Relaxed crystal structures

Cs3P7 (Cm), relaxed in r2SCAN:
{"group": "Cm", "cell": {"a": 9.966, "b": 13.534, "c": 7.25, "beta": 133.24}, "sites": [["Cs", "2a", 0.5705, 0, 0.043], ["Cs", "4b", 0.4201, 0.2373, 0.5014], ["P", "2a", 0.1359, 0, 0.2955], ["P", "2a", 0.2483, 0, 0.1216], ["P", "4b", 0.9452, 0.1265, 0.1036], ["P", "2a", -0.0026, 0, 0.7332], ["P", "4b", 0.7933, 0.0833, 0.7229]]}

K3BP2 (P4/mbm), relaxed in r2SCAN:
{"group": "P4/mbm", "cell": {"a": 8.646, "c": 4.87}, "sites": [["K", "2a", 0, 0, 0], ["K", "4h", 0.3446, 0.8446, 0.5], ["B", "2d", 0, 0.5, 0], ["P", "4g", 0.1451, 0.6451, 0]]}

Cs3BP2 (C2/c), relaxed in HSEsol:
{"group": "C2/c", "cell": {"a": 9.712, "b": 9.583, "c": 9.734, "beta": 109.78}, "sites": [["Cs", "4e", 0, 0.1566, 0.25], ["Cs", "8f", 0.2048, 0.4481, 0.9812], ["B", "4e", 0, 0.7871, 0.25], ["P", "8f", 0.1192, 0.2152, 0.6475]]}

B3P (Pa-3), relaxed in r2SCAN:
{"group": "Pa-3", "cell": {"a": 7.243}, "sites": [["B", "24d", 0.0275, 0.8383, 0.9656], ["P", "8c", 0.4119, 0.4119, 0.4119]]}

ScAl7P8 (P3m1), relaxed in r2SCAN:
{"group": "P3m1", "cell": {"a": 7.833, "c": 6.391}, "sites": [["Sc", "1a", 0, 0, 0], ["Al", "3d", 0.5001, 0.4999, 0.0045], ["Al", "1c", "2/3", "1/3", 0.5044], ["Al", "3d", 0.1691, 0.8309, 0.5044], ["P", "1a", 0, 0, 0.4016], ["P", "3d", 0.5007, 0.4993, 0.3782], ["P", "1c", "2/3", "1/3", 0.8793], ["P", "3d", 0.1756, 0.8244, 0.8743]]}
